Relaxed structures from a DFT study of the reaction O-H* + WF6 → O-WF5* + HF (first ligand exchange) on amorphous InGaZnO4 with 6.9 OH per nm²

They can include metastable forms and reference structures, such as a clean host or a free molecule. Learned potentials proposed many of the starting structures, and made any amorphous part.

A slab (F6Ga12H14In12O55WZn12), relaxed in r2SCAN+rVV10 with the first 49 atoms held:
112
Lattice="10.829 0 0 0.3179 10.7511 0 0 0 27.5" pbc="T T F"
H 6.159 1.301 6.038
H 9.985 6.903 6
O 6.706 1.677 6.732
H 1.831 8.44 6.737
O 10.09 6.826 6.95
O 8.868 9.608 7.05
H 6.772 5.285 7.134
O 2.513 8.651 7.381
H 3.297 10.146 7.561
Zn 3.717 7.121 7.902
Zn 6.086 3.032 8.03
O 6.423 4.947 7.963
O 2.601 5.678 8.016
In 7.698 0.346 8.124
Zn 0.766 6.134 8.088
Ga 9.493 8.29 8.071
O 3.888 10.652 8.162
O 5.386 7.717 8.442
O 4.489 2.702 9.114
O 0.259 7.92 9.051
O 1.716 3.176 9.243
Zn 1.709 9.127 9.236
Ga 4.83 9.322 9.173
O 7.258 2.042 9.269
In 2.622 1.39 9.402
H 9.552 5.044 9.396
O 10.501 5.272 9.447
O 6.345 10.305 9.376
O 8.415 7.617 9.45
In 3.377 4.463 9.578
In 6.727 6.307 9.645
O 9.246 10.389 9.787
O 0.994 0.127 9.881
O 3.435 8.629 10.243
In 5.629 1.426 10.6
O 8.09 4.944 10.619
O 4.987 5.459 10.582
Ga 10.218 0.599 10.681
O 9.913 2.411 10.734
Zn 8.079 2.971 10.749
In 10.23 7.105 10.838
In 7.68 9.351 10.783
In 0.573 3.853 10.89
O 3.678 0.929 11.12
O 2.184 5.177 11.183
Zn 4.381 7.154 11.381
O 6.287 7.765 11.385
O 6.467 2.804 11.964
Zn 2.419 8.977 11.968
O 0.573 8.502 11.908
O 6.639 0.111 11.971
O 1.529 2.322 12.169
O 10.424 5.502 12.177
Zn 5.708 4.585 12.26
O 8.784 8.3 12.397
O 10.009 0.347 12.528
Ga 8.723 4.943 12.562
Ga 2.913 1.235 12.884
O 3.299 7.346 12.894
Ga 7.156 7.524 13.073
Ga 10.233 9.342 13.063
O 8.833 3.192 13.226
O 7.148 5.711 13.174
In 2.338 5.426 13.252
O 3.029 10.079 13.421
In 10.727 2.214 13.501
In 6.616 1.362 13.567
O 4.265 4.614 13.594
O 4.444 1.663 13.881
Zn 4.225 8.604 14.01
O 6.088 8.711 14.002
O 1.064 4.106 14.452
O 1.575 1.334 14.598
Ga 4.743 3.282 14.736
O 9.275 5.213 14.84
O 1.381 6.73 14.799
O 10.672 9.626 14.826
Zn 1.73 10.204 14.894
O 6.583 2.996 14.955
O 7.465 0.164 15.088
Ga 8.398 3.516 15.134
O 8.287 7.861 15.31
H 2.066 7.031 15.415
Ga 7.148 9.272 15.385
O 9.764 2.256 15.53
Ga 0.199 5.452 15.56
Zn 9.247 0.469 15.836
F 5.851 6.511 15.86
F 3.877 7.796 15.893
In 1.571 2.723 16.12
Ga 8.428 6.247 16.242
O 3.667 3.321 16.262
Zn 10.218 8.425 16.298
H 3.771 4.128 16.791
O 7.966 4.48 16.817
O 1.832 9.703 16.796
O 10.16 6.636 16.856
O 6 8.989 16.881
O 0.954 4.503 17.053
H 7.102 4.323 17.209
H 2.569 9.213 17.197
O 9.666 9.997 17.32
H 1.752 10.643 17.265
W 5.248 7.469 17.414
O 1.353 1.296 17.616
F 4.38 5.776 17.658
F 7.156 6.825 17.726
H 0.499 4.664 17.884
H 9.02 9.973 18.028
F 3.714 8.31 18.14
H 0.643 1.47 18.239
F 5.588 7.503 19.232

A slab (F6Ga12H14In12O55WZn12), relaxed in r2SCAN+rVV10 with the first 49 atoms held:
112
Lattice="10.829 0 0 0.3179 10.7511 0 0 0 27.5" pbc="T T F"
H 6.159 1.301 6.038
H 9.985 6.903 6
O 6.706 1.677 6.732
H 1.831 8.44 6.737
O 10.09 6.826 6.95
O 8.868 9.608 7.05
H 6.772 5.285 7.134
O 2.513 8.651 7.381
H 3.297 10.146 7.561
Zn 3.717 7.121 7.902
Zn 6.086 3.032 8.03
O 6.423 4.947 7.963
O 2.601 5.678 8.016
In 7.698 0.346 8.124
Zn 0.766 6.134 8.088
Ga 9.493 8.29 8.071
O 3.888 10.652 8.162
O 5.386 7.717 8.442
O 4.489 2.702 9.114
O 0.259 7.92 9.051
O 1.716 3.176 9.243
Zn 1.709 9.127 9.236
Ga 4.83 9.322 9.173
O 7.258 2.042 9.269
In 2.622 1.39 9.402
H 9.552 5.044 9.396
O 10.501 5.272 9.447
O 6.345 10.305 9.376
O 8.415 7.617 9.45
In 3.377 4.463 9.578
In 6.727 6.307 9.645
O 9.246 10.389 9.787
O 0.994 0.127 9.881
O 3.435 8.629 10.243
In 5.629 1.426 10.6
O 8.09 4.944 10.619
O 4.987 5.459 10.582
Ga 10.218 0.599 10.681
O 9.913 2.411 10.734
Zn 8.079 2.971 10.749
In 10.23 7.105 10.838
In 7.68 9.351 10.783
In 0.573 3.853 10.89
O 3.678 0.929 11.12
O 2.184 5.177 11.183
Zn 4.381 7.154 11.381
O 6.287 7.765 11.385
O 6.467 2.804 11.964
Zn 2.419 8.977 11.968
O 0.576 8.501 11.902
O 6.633 0.112 11.963
O 1.528 2.32 12.18
O 10.424 5.501 12.178
Zn 5.714 4.59 12.258
O 8.787 8.3 12.384
O 10.01 0.349 12.524
Ga 8.721 4.945 12.561
Ga 2.911 1.233 12.876
O 3.301 7.353 12.899
Ga 10.228 9.343 13.046
Ga 7.164 7.536 13.103
O 8.831 3.189 13.222
In 2.338 5.435 13.249
O 7.146 5.715 13.173
O 3.015 10.089 13.422
In 10.72 2.208 13.502
In 6.603 1.355 13.561
O 4.263 4.617 13.588
O 4.429 1.664 13.89
Zn 4.232 8.622 14.001
O 6.086 8.744 14.006
O 1.073 4.11 14.453
O 1.542 1.33 14.624
Ga 4.74 3.288 14.731
O 9.276 5.196 14.833
O 1.37 6.734 14.804
O 10.668 9.616 14.809
Zn 1.718 10.198 14.895
O 7.489 0.155 15.039
O 6.576 2.987 14.952
Ga 8.39 3.504 15.126
O 8.241 7.815 15.221
H 2.061 7.035 15.414
Ga 7.166 9.281 15.404
O 9.759 2.253 15.535
Ga 0.193 5.445 15.557
F 5.773 6.516 15.841
Zn 9.238 0.479 15.854
F 3.831 7.85 15.895
In 1.583 2.738 16.116
Ga 8.408 6.238 16.212
Zn 10.204 8.397 16.227
O 3.678 3.356 16.271
H 3.766 4.193 16.757
O 7.946 4.48 16.802
O 10.133 6.634 16.84
O 1.793 9.726 16.821
O 5.986 8.997 16.867
O 0.941 4.503 17.062
H 7.081 4.322 17.19
H 2.531 9.215 17.195
O 9.337 9.872 17.198
H 1.781 10.67 17.28
W 5.217 7.487 17.397
O 1.36 1.324 17.634
F 4.287 5.823 17.644
F 7.12 6.82 17.679
H 0.421 4.6 17.865
F 3.717 8.378 18.147
H 9.525 10.035 18.124
H 1.729 1.555 18.489
F 5.566 7.477 19.214

A slab (F6Ga12H14In12O55WZn12), relaxed in r2SCAN+rVV10 with the first 49 atoms held:
112
Lattice="10.829 0 0 0.3179 10.7511 0 0 0 27.5" pbc="T T F"
H 6.159 1.301 6.038
H 9.985 6.903 6
O 6.706 1.677 6.732
H 1.832 8.44 6.737
O 10.09 6.826 6.95
O 8.868 9.608 7.05
H 6.772 5.285 7.134
O 2.513 8.651 7.381
H 3.297 10.146 7.561
Zn 3.717 7.121 7.902
Zn 6.086 3.032 8.03
O 6.423 4.947 7.963
O 2.601 5.678 8.016
In 7.698 0.346 8.124
Zn 0.766 6.134 8.088
Ga 9.493 8.29 8.071
O 3.888 10.652 8.162
O 5.386 7.717 8.442
O 4.489 2.702 9.114
O 0.259 7.92 9.051
O 1.716 3.176 9.243
Zn 1.709 9.127 9.236
Ga 4.83 9.322 9.173
O 7.258 2.042 9.269
In 2.622 1.39 9.402
H 9.552 5.044 9.396
O 10.501 5.272 9.447
O 8.415 7.617 9.45
O 6.345 10.305 9.376
In 3.377 4.463 9.578
In 6.727 6.307 9.645
O 9.246 10.39 9.787
O 0.994 0.127 9.881
O 3.435 8.628 10.243
In 5.629 1.426 10.6
O 8.09 4.944 10.619
O 4.987 5.459 10.582
Ga 10.218 0.599 10.681
O 9.913 2.411 10.734
Zn 8.079 2.971 10.749
In 10.23 7.105 10.838
In 7.68 9.351 10.783
In 0.573 3.853 10.89
O 3.678 0.929 11.12
O 2.184 5.177 11.183
Zn 4.381 7.154 11.381
O 6.286 7.765 11.385
O 6.467 2.804 11.964
Zn 2.419 8.978 11.968
O 0.562 8.512 11.869
O 6.565 0.063 11.974
O 1.552 2.349 12.112
O 10.409 5.549 12.211
Zn 5.661 4.553 12.272
Ga 8.689 4.983 12.426
O 9.967 0.336 12.521
O 8.761 8.317 12.451
Ga 2.915 1.193 12.883
O 3.269 7.298 12.902
Ga 7.108 7.558 13.056
Ga 10.28 9.333 13.083
O 8.952 3.32 13.188
O 7.213 5.732 13.235
In 2.283 5.428 13.286
O 3.086 10.099 13.316
In 10.778 2.151 13.443
In 6.489 1.2 13.626
O 4.296 4.668 13.677
O 4.445 1.743 13.898
O 5.969 8.411 14.195
Zn 4.054 8.587 14.18
O 1.633 1.288 14.455
O 0.984 4.033 14.473
Ga 4.844 3.337 14.815
O 10.752 9.526 14.84
O 1.143 6.584 14.863
O 6.67 2.846 15.002
Ga 8.445 3.313 14.982
O 7.765 10.664 15.015
H 5.627 5.885 15.151
Zn 1.839 10.25 15.236
O 9.748 2.072 15.414
H 1.689 7.24 15.354
O 9.082 4.962 15.566
O 8.219 7.786 15.633
Ga 6.918 9.153 15.61
Ga 10.979 5.234 15.712
O 2.843 8.621 15.729
Zn 9.205 0.292 15.763
O 6.012 5.5 15.95
In 1.634 2.533 16.084
Ga 7.708 6.102 16.144
Zn 10.027 8.363 16.24
O 3.686 3.234 16.285
H 3.358 8.726 16.541
H 3.803 3.95 16.92
O 5.666 9.205 16.896
O 1.473 0.651 16.988
O 0.92 4.21 17.116
O 10.414 6.685 17.205
O 9.985 10.003 17.319
H 0.768 0.432 17.61
H 5.977 9.419 17.779
H 0.361 4.16 17.913
F 7.954 5.932 17.973
H 9.45 9.9 18.113
F 8.643 8.043 18.63
F 9.738 4.633 18.708
W 9.806 6.544 18.945
F 10.72 8.038 19.599
F 0.566 5.884 19.676
F 8.771 6.242 20.449

A slab (Ga12H14In12O55Zn12), relaxed in r2SCAN+rVV10 with the first 49 atoms held:
105
Lattice="10.829 0 0 0.3179 10.7511 0 0 0 27.5" pbc="T T F"
H 6.159 1.301 6.038
H 9.985 6.903 6
O 6.706 1.677 6.732
H 1.832 8.44 6.737
O 10.09 6.826 6.95
O 8.868 9.608 7.05
H 6.772 5.285 7.134
O 2.513 8.651 7.381
H 3.297 10.146 7.561
Zn 3.717 7.121 7.902
Zn 6.086 3.032 8.03
O 6.423 4.947 7.963
O 2.601 5.678 8.016
In 7.698 0.346 8.124
Zn 0.766 6.134 8.088
Ga 9.493 8.29 8.071
O 3.888 10.652 8.162
O 5.386 7.717 8.442
O 4.489 2.702 9.114
O 0.259 7.92 9.051
O 1.716 3.176 9.243
Zn 1.709 9.127 9.236
Ga 4.83 9.322 9.173
O 7.258 2.042 9.269
In 2.622 1.39 9.402
H 9.552 5.044 9.396
O 10.501 5.272 9.447
O 8.415 7.617 9.45
O 6.345 10.305 9.376
In 3.377 4.463 9.578
In 6.727 6.307 9.645
O 9.246 10.39 9.787
O 0.994 0.127 9.881
O 3.435 8.628 10.243
In 5.629 1.426 10.6
O 8.09 4.944 10.619
O 4.987 5.459 10.582
Ga 10.218 0.599 10.681
O 9.913 2.411 10.734
Zn 8.079 2.971 10.749
In 10.23 7.105 10.838
In 7.68 9.351 10.783
In 0.573 3.853 10.89
O 3.678 0.929 11.12
O 2.184 5.177 11.183
Zn 4.381 7.154 11.381
O 6.286 7.765 11.385
O 6.467 2.804 11.964
Zn 2.419 8.978 11.968
O 0.568 8.503 11.879
O 6.587 0.078 11.971
O 1.538 2.36 12.116
O 10.401 5.537 12.213
Zn 5.677 4.578 12.289
Ga 8.679 4.978 12.435
O 8.772 8.32 12.431
O 9.962 0.343 12.521
Ga 2.89 1.194 12.861
O 3.293 7.318 12.901
Ga 7.127 7.547 13.091
Ga 10.28 9.336 13.076
O 8.906 3.294 13.188
O 7.185 5.717 13.214
In 2.299 5.432 13.277
O 3.042 10.111 13.326
In 10.75 2.177 13.441
In 6.522 1.253 13.601
O 4.259 4.614 13.654
O 4.438 1.658 13.883
Zn 4.092 8.611 14.146
O 5.993 8.499 14.169
O 1.628 1.34 14.452
O 0.957 4.066 14.524
Ga 4.73 3.252 14.759
O 1.32 6.59 14.835
O 10.81 9.621 14.82
O 6.593 2.932 15.012
Ga 8.393 3.343 14.991
O 7.41 0.035 15.075
Zn 1.894 10.298 15.183
H 1.856 7.276 15.287
O 9.73 2.101 15.435
O 8.362 7.908 15.395
O 9.109 4.92 15.532
Ga 7.016 9.168 15.557
Zn 9.218 0.301 15.725
Ga 0.19 5.353 15.743
O 2.91 8.689 15.733
In 1.5 2.569 16.087
Zn 10.267 8.406 16.21
O 3.614 3.199 16.267
Ga 8.443 6.379 16.458
H 3.392 8.762 16.564
H 3.695 3.963 16.849
O 10.263 6.672 16.932
O 1.425 0.683 17.013
O 6.042 9.001 17.083
O 0.953 4.286 17.183
O 9.957 10.025 17.336
H 0.648 0.432 17.531
O 7.018 6.076 17.486
H 6.542 6.909 17.609
H 5.995 9.802 17.611
H 0.472 4.329 18.015
H 9.316 9.954 18.048

A slab (F5Ga12H13In12O55WZn12), relaxed in r2SCAN+rVV10 with the first 49 atoms held:
110
Lattice="10.829 0 0 0.3179 10.7511 0 0 0 27.5" pbc="T T F"
H 6.159 1.301 6.038
H 9.985 6.903 6
O 6.706 1.677 6.732
H 1.831 8.44 6.737
O 10.09 6.826 6.95
O 8.868 9.608 7.05
H 6.772 5.285 7.134
O 2.513 8.651 7.381
H 3.297 10.146 7.561
Zn 3.717 7.121 7.902
Zn 6.086 3.032 8.03
O 6.423 4.947 7.963
O 2.601 5.678 8.016
In 7.698 0.346 8.124
Zn 0.766 6.134 8.088
Ga 9.493 8.29 8.071
O 3.888 10.652 8.162
O 5.386 7.717 8.442
O 4.489 2.702 9.114
O 0.259 7.92 9.051
O 1.716 3.176 9.243
Zn 1.709 9.127 9.236
Ga 4.83 9.322 9.173
O 7.258 2.042 9.269
In 2.622 1.39 9.402
H 9.552 5.044 9.396
O 10.501 5.272 9.447
O 6.345 10.305 9.376
O 8.415 7.617 9.45
In 3.377 4.463 9.578
In 6.727 6.307 9.645
O 9.246 10.389 9.787
O 0.994 0.127 9.881
O 3.435 8.629 10.243
In 5.629 1.426 10.6
O 8.09 4.944 10.619
O 4.987 5.459 10.582
Ga 10.218 0.599 10.681
O 9.913 2.411 10.734
Zn 8.079 2.971 10.749
In 10.23 7.105 10.838
In 7.68 9.351 10.783
In 0.573 3.853 10.89
O 3.678 0.929 11.12
O 2.184 5.177 11.183
Zn 4.381 7.154 11.381
O 6.287 7.765 11.385
O 6.467 2.804 11.964
Zn 2.419 8.977 11.968
O 0.562 8.505 11.881
O 6.591 0.074 11.987
O 1.528 2.349 12.124
O 10.395 5.543 12.21
Zn 5.66 4.556 12.269
Ga 8.678 4.979 12.434
O 8.763 8.33 12.438
O 9.967 0.342 12.521
Ga 2.884 1.183 12.869
O 3.292 7.31 12.898
Ga 7.12 7.55 13.056
Ga 10.288 9.34 13.089
O 8.921 3.306 13.178
O 7.179 5.723 13.231
In 2.305 5.432 13.287
O 3.035 10.107 13.329
In 10.762 2.166 13.476
In 6.495 1.241 13.617
O 4.282 4.623 13.658
O 4.429 1.671 13.877
O 5.954 8.463 14.154
Zn 4.017 8.575 14.205
O 1.657 1.364 14.485
O 1.003 4.059 14.55
Ga 4.735 3.256 14.77
O 1.237 6.617 14.758
O 10.753 9.652 14.843
O 6.598 2.933 14.981
Ga 8.394 3.327 14.975
O 7.278 0.04 15.202
H 6.167 5.881 15.233
H 1.776 7.319 15.192
Zn 1.825 10.357 15.242
O 9.672 2.048 15.397
O 8.411 7.935 15.394
Ga 7.02 9.111 15.498
O 9.151 4.87 15.556
O 2.739 8.712 15.698
Zn 9.145 0.284 15.782
Ga 0.221 5.354 15.755
In 1.619 2.615 16.123
O 6.555 5.919 16.121
F 4.294 6.528 16.094
O 3.703 3.192 16.313
Zn 10.304 8.414 16.257
Ga 8.453 6.36 16.378
H 3.036 8.53 16.599
O 10.251 6.664 16.921
O 1.399 0.744 17.033
H 3.935 3.856 16.982
O 6.029 8.468 16.979
O 0.988 4.314 17.186
O 9.918 10.01 17.37
H 0.659 0.542 17.618
W 5.472 6.871 17.578
H 0.609 4.414 18.062
F 5.062 5.067 18.064
F 7.509 6.563 18.06
F 3.791 7.564 18.088
H 9.315 9.919 18.112
F 5.691 7.162 19.396

A slab (F5Ga12H13In12O55WZn12), relaxed in r2SCAN+rVV10 with the first 49 atoms held:
110
Lattice="10.829 0 0 0.3179 10.7511 0 0 0 27.5" pbc="T T F"
H 6.159 1.301 6.038
H 9.985 6.903 6
O 6.706 1.677 6.732
H 1.831 8.44 6.737
O 10.09 6.826 6.95
O 8.868 9.608 7.05
H 6.772 5.285 7.134
O 2.513 8.651 7.381
H 3.297 10.146 7.561
Zn 3.717 7.121 7.902
Zn 6.086 3.032 8.03
O 6.423 4.947 7.963
O 2.601 5.678 8.016
In 7.698 0.346 8.124
Zn 0.766 6.134 8.088
Ga 9.493 8.29 8.071
O 3.888 10.652 8.162
O 5.386 7.717 8.442
O 4.489 2.702 9.114
O 0.259 7.92 9.051
O 1.716 3.176 9.243
Zn 1.709 9.127 9.236
Ga 4.83 9.322 9.173
O 7.258 2.042 9.269
In 2.622 1.39 9.402
H 9.552 5.044 9.396
O 10.501 5.272 9.447
O 6.345 10.305 9.376
O 8.415 7.617 9.45
In 3.377 4.463 9.578
In 6.727 6.307 9.645
O 9.246 10.389 9.787
O 0.994 0.127 9.881
O 3.435 8.629 10.243
In 5.629 1.426 10.6
O 8.09 4.944 10.619
O 4.987 5.459 10.582
Ga 10.218 0.599 10.681
O 9.913 2.411 10.734
Zn 8.079 2.971 10.749
In 10.23 7.105 10.838
In 7.68 9.351 10.783
In 0.573 3.853 10.89
O 3.678 0.929 11.12
O 2.184 5.177 11.183
Zn 4.381 7.154 11.381
O 6.287 7.765 11.385
O 6.467 2.804 11.964
Zn 2.419 8.977 11.968
O 0.556 8.51 11.887
O 6.582 0.073 11.969
O 1.543 2.363 12.115
O 10.398 5.544 12.213
Zn 5.665 4.564 12.295
Ga 8.678 4.979 12.432
O 9.958 0.345 12.523
O 8.756 8.313 12.482
Ga 2.9 1.187 12.871
O 3.303 7.314 12.902
Ga 7.091 7.531 13.06
Ga 10.273 9.344 13.095
O 8.909 3.315 13.213
O 7.188 5.711 13.222
In 2.323 5.415 13.279
O 3.076 10.095 13.322
In 10.754 2.183 13.443
In 6.54 1.266 13.594
O 4.254 4.577 13.646
O 4.458 1.659 13.872
O 6.024 8.412 14.232
Zn 4.108 8.592 14.17
O 1.614 1.306 14.436
O 0.937 4.04 14.52
Ga 4.733 3.244 14.79
O 10.791 9.595 14.846
O 1.412 6.531 14.883
O 7.468 0.005 15.002
O 6.608 2.935 15.021
Ga 8.404 3.364 15.016
Zn 1.91 10.269 15.189
H 1.925 7.245 15.326
O 9.739 2.121 15.443
O 9.103 4.96 15.595
Ga 6.912 9.259 15.618
Zn 9.229 0.318 15.729
O 2.914 8.66 15.745
Ga 0.257 5.324 15.77
O 8.259 8.04 15.944
In 1.505 2.521 16.092
O 3.599 3.059 16.258
F 5.34 5.385 16.419
Zn 10.304 8.496 16.358
H 3.463 8.814 16.528
Ga 8.611 6.4 16.606
O 5.604 9.547 16.834
O 1.437 0.634 16.995
H 3.736 3.683 16.988
O 10.406 6.703 16.957
H 5.556 10.463 17.122
O 0.801 4.164 17.214
O 10.037 10.148 17.399
H 0.662 0.392 17.523
H 1.282 4.556 17.95
O 7.366 5.946 17.927
H 9.389 10.1 18.106
F 6.132 3.597 18.162
W 5.71 5.405 18.27
F 3.891 4.762 18.376
F 4.963 7.081 18.418
F 5.859 5.31 20.101

A slab (F5Ga12H13In12O55WZn12), relaxed in r2SCAN+rVV10 with the first 49 atoms held:
110
Lattice="10.829 0 0 0.3179 10.7511 0 0 0 27.5" pbc="T T F"
H 6.159 1.301 6.038
H 9.985 6.903 6
O 6.706 1.677 6.732
H 1.831 8.44 6.737
O 10.09 6.826 6.95
O 8.868 9.608 7.05
H 6.772 5.285 7.134
O 2.513 8.651 7.381
H 3.297 10.146 7.561
Zn 3.717 7.121 7.902
Zn 6.086 3.032 8.03
O 6.423 4.947 7.963
O 2.601 5.678 8.016
In 7.698 0.346 8.124
Zn 0.766 6.134 8.088
Ga 9.493 8.29 8.071
O 3.888 10.652 8.162
O 5.386 7.717 8.442
O 4.489 2.702 9.114
O 0.259 7.92 9.051
O 1.716 3.176 9.243
Zn 1.709 9.127 9.236
Ga 4.83 9.322 9.173
O 7.258 2.042 9.269
In 2.622 1.39 9.402
H 9.552 5.044 9.396
O 10.501 5.272 9.447
O 6.345 10.305 9.376
O 8.415 7.617 9.45
In 3.377 4.463 9.578
In 6.727 6.307 9.645
O 9.246 10.389 9.787
O 0.994 0.127 9.881
O 3.435 8.629 10.243
In 5.629 1.426 10.6
O 8.09 4.944 10.619
O 4.987 5.459 10.582
Ga 10.218 0.599 10.681
O 9.913 2.411 10.734
Zn 8.079 2.971 10.749
In 10.23 7.105 10.838
In 7.68 9.351 10.783
In 0.573 3.853 10.89
O 3.678 0.929 11.12
O 2.184 5.177 11.183
Zn 4.381 7.154 11.381
O 6.287 7.765 11.385
O 6.467 2.804 11.964
Zn 2.419 8.977 11.968
O 0.556 8.513 11.884
O 6.582 0.074 11.97
O 1.541 2.364 12.117
O 10.398 5.542 12.211
Zn 5.663 4.563 12.299
Ga 8.678 4.98 12.431
O 9.958 0.344 12.524
O 8.756 8.312 12.481
Ga 2.899 1.189 12.871
O 3.304 7.315 12.901
Ga 7.091 7.532 13.061
Ga 10.274 9.342 13.094
O 8.913 3.316 13.213
O 7.189 5.712 13.223
In 2.321 5.418 13.278
O 3.074 10.097 13.322
In 10.754 2.182 13.445
In 6.532 1.267 13.596
O 4.255 4.585 13.655
O 4.454 1.666 13.871
O 6.02 8.415 14.228
Zn 4.104 8.595 14.17
O 1.611 1.306 14.438
O 0.958 4.046 14.528
Ga 4.729 3.249 14.799
O 1.352 6.576 14.825
O 10.786 9.601 14.847
O 7.453 0.009 15.012
O 6.606 2.937 15.017
Ga 8.401 3.364 15.014
Zn 1.904 10.269 15.189
H 1.889 7.258 15.288
O 9.734 2.12 15.446
O 9.107 4.958 15.592
Ga 6.907 9.254 15.619
Zn 9.219 0.316 15.726
O 2.903 8.658 15.739
Ga 0.26 5.342 15.754
O 8.264 8.038 15.915
In 1.504 2.518 16.096
O 3.598 3.047 16.264
Zn 10.306 8.494 16.356
F 5.375 5.313 16.493
H 3.446 8.797 16.528
Ga 8.607 6.404 16.592
O 5.607 9.506 16.851
O 1.421 0.635 17.003
H 3.723 3.664 17.002
O 10.401 6.701 16.962
O 0.941 4.238 17.164
H 5.558 10.413 17.164
O 10.028 10.145 17.398
H 0.637 0.388 17.516
O 7.414 5.945 17.947
H 0.711 4.401 18.081
H 9.382 10.093 18.107
F 6.325 3.54 18.184
W 5.795 5.318 18.336
F 4.033 4.583 18.488
F 4.986 6.962 18.531
F 6.017 5.21 20.16

A slab (F5Ga12H13In12O55WZn12), relaxed in r2SCAN+rVV10 with the first 49 atoms held:
110
Lattice="10.829 0 0 0.3179 10.7511 0 0 0 27.5" pbc="T T F"
H 6.159 1.301 6.038
H 9.985 6.903 6
O 6.706 1.677 6.732
H 1.832 8.44 6.737
O 10.09 6.826 6.95
O 8.868 9.608 7.05
H 6.772 5.285 7.134
O 2.513 8.651 7.381
H 3.297 10.146 7.561
Zn 3.717 7.121 7.902
Zn 6.086 3.032 8.03
O 6.423 4.947 7.963
O 2.601 5.678 8.016
In 7.698 0.346 8.124
Zn 0.766 6.134 8.088
Ga 9.493 8.29 8.071
O 3.888 10.652 8.162
O 5.386 7.717 8.442
O 4.489 2.702 9.114
O 0.259 7.92 9.051
O 1.716 3.176 9.243
Zn 1.709 9.127 9.236
Ga 4.83 9.322 9.173
O 7.258 2.042 9.269
In 2.622 1.39 9.402
H 9.552 5.044 9.396
O 10.501 5.272 9.447
O 8.415 7.617 9.45
O 6.345 10.305 9.376
In 3.377 4.463 9.578
In 6.727 6.307 9.645
O 9.246 10.39 9.787
O 0.994 0.127 9.881
O 3.435 8.628 10.243
In 5.629 1.426 10.6
O 8.09 4.944 10.619
O 4.987 5.459 10.582
Ga 10.218 0.599 10.681
O 9.913 2.411 10.734
Zn 8.079 2.971 10.749
In 10.23 7.105 10.838
In 7.68 9.351 10.783
In 0.573 3.853 10.89
O 3.678 0.929 11.12
O 2.184 5.177 11.183
Zn 4.381 7.154 11.381
O 6.286 7.765 11.385
O 6.467 2.804 11.964
Zn 2.419 8.978 11.968
O 0.562 8.505 11.881
O 6.592 0.074 11.987
O 1.528 2.349 12.124
O 10.396 5.543 12.209
Zn 5.661 4.555 12.269
Ga 8.678 4.979 12.434
O 8.763 8.33 12.44
O 9.967 0.342 12.521
Ga 2.884 1.182 12.869
O 3.293 7.31 12.897
Ga 7.119 7.549 13.055
Ga 10.289 9.339 13.09
O 8.922 3.306 13.177
O 7.18 5.722 13.231
In 2.306 5.431 13.287
O 3.037 10.106 13.329
In 10.763 2.165 13.477
In 6.496 1.24 13.618
O 4.283 4.623 13.657
O 4.43 1.671 13.877
O 5.956 8.461 14.157
Zn 4.019 8.575 14.205
O 1.658 1.363 14.484
O 1.005 4.058 14.551
Ga 4.737 3.257 14.769
O 1.239 6.615 14.76
O 10.754 9.651 14.843
O 6.599 2.932 14.98
Ga 8.395 3.328 14.975
O 7.278 0.039 15.203
H 6.171 5.883 15.232
H 1.777 7.32 15.192
Zn 1.825 10.357 15.244
O 9.672 2.046 15.395
O 8.415 7.937 15.405
Ga 7.021 9.11 15.5
O 9.153 4.869 15.559
O 2.741 8.712 15.698
Zn 9.145 0.283 15.782
Ga 0.224 5.353 15.757
In 1.624 2.615 16.122
O 6.558 5.919 16.121
F 4.297 6.527 16.092
O 3.707 3.192 16.312
Zn 10.306 8.415 16.261
Ga 8.456 6.359 16.384
H 3.037 8.527 16.599
O 10.256 6.663 16.924
O 1.403 0.744 17.034
H 3.94 3.855 16.982
O 6.029 8.467 16.981
O 0.991 4.312 17.186
O 9.925 10.014 17.371
H 0.662 0.543 17.618
W 5.473 6.869 17.578
H 0.617 4.413 18.064
F 5.063 5.065 18.063
F 7.51 6.56 18.063
F 3.791 7.559 18.087
H 9.325 9.925 18.116
F 5.689 7.159 19.397
